Relaxed surfaces of ThNi2Sn2 (P4/nmm)

Miller indices refer to the conventional cell with roughly a = 4.4 Å, c = 9.9 Å. A slab's termination, or an adsorbate's site, needn't be the most stable one. Unless it was free, the lattice is the bulk crystal's, which may come from another functional.

A (112) slab (12 Ni, 12 Sn and 6 Th atoms), relaxed in RPBE with the first 10 atoms held:
30
Lattice="6.3352 0 0 0 12.0394 0 0 0 22.3436" pbc="T T F"
Ni 3.168 2.97 10.516
Sn 3.168 8.969 10.504
Th 0 9.897 11.078
Sn 1.584 1.019 11.172
Sn 4.751 1.019 11.172
Ni 1.584 7.039 11.172
Ni 4.751 7.039 11.172
Th 0 4.181 11.266
Sn 3.168 5.109 11.84
Ni 3.168 11.108 11.827
Sn 0 10.791 7.564
Sn 1.711 2.606 8.223
Sn 4.624 2.606 8.223
Ni 0 4.446 8.436
Ni 1.37 8.956 8.697
Ni 4.965 8.956 8.697
Th 3.168 11.59 8.666
Th 3.168 5.762 8.822
Ni 0 0.8 9.075
Sn 0 6.821 9.079
Ni 0 1.239 13.269
Sn 0 7.257 13.265
Th 3.168 8.316 13.522
Ni 1.37 5.122 13.647
Ni 4.965 5.122 13.647
Th 3.168 2.488 13.677
Ni 0 9.632 13.908
Sn 1.711 11.472 14.121
Sn 4.624 11.472 14.121
Sn 0 3.287 14.779

A (112) slab with C added as an adsorbate (1 C, 12 Ni, 12 Sn and 6 Th atoms), relaxed in RPBE with the first 17 atoms held:
31
Lattice="6.3352 0 0 0 12.0394 0 0 0 22.3436" pbc="T T F"
Sn 0 10.791 6.314
Sn 1.711 2.606 6.973
Sn 4.624 2.606 6.973
Ni 0 4.446 7.186
Ni 1.37 8.956 7.447
Ni 4.965 8.956 7.447
Th 3.168 11.59 7.416
Th 3.168 5.762 7.572
Ni 0 0.8 7.825
Sn 0 6.821 7.829
Ni 3.168 2.97 9.266
Sn 3.168 8.969 9.254
Th 0 9.897 9.828
Sn 1.584 1.019 9.922
Sn 4.751 1.019 9.922
Ni 1.584 7.039 9.922
Ni 4.751 7.039 9.922
Th 0 4.155 9.918
Ni 3.168 11.145 10.437
Sn 3.168 5.097 10.593
Ni 0 1.138 12.022
Sn 0 7.161 12.012
Th 3.168 7.981 12.35
Th 3.168 2.513 12.499
Ni 1.394 5.121 12.636
Ni 4.942 5.121 12.636
Ni 0 9.552 12.639
Sn 1.738 11.366 12.789
Sn 4.597 11.366 12.789
C 3.168 5.301 12.962
Sn 0 3.19 13.474

A (112) slab (12 Ni, 12 Sn and 6 Th atoms), relaxed in RPBE with the first 17 atoms held:
30
Lattice="6.3352 0 0 0 12.0394 0 0 0 22.3436" pbc="T T F"
Sn 0 10.791 6.314
Sn 1.711 2.606 6.973
Sn 4.624 2.606 6.973
Ni 0 4.446 7.186
Ni 1.37 8.956 7.447
Ni 4.965 8.956 7.447
Th 3.168 11.59 7.416
Th 3.168 5.762 7.572
Ni 0 0.8 7.825
Sn 0 6.821 7.829
Ni 3.168 2.97 9.266
Sn 3.168 8.969 9.254
Th 0 9.897 9.828
Sn 1.584 1.019 9.922
Sn 4.751 1.019 9.922
Ni 1.584 7.039 9.922
Ni 4.751 7.039 9.922
Th 0 4.192 9.944
Ni 3.168 11.122 10.516
Sn 3.168 5.131 10.674
Ni 0 1.194 12.022
Sn 0 7.25 12.009
Th 3.168 8.314 12.276
Th 3.168 2.469 12.422
Ni 1.322 5.093 12.402
Ni 5.013 5.093 12.402
Ni 0 9.616 12.665
Sn 1.72 11.445 12.853
Sn 4.615 11.445 12.853
Sn 0 3.232 13.529
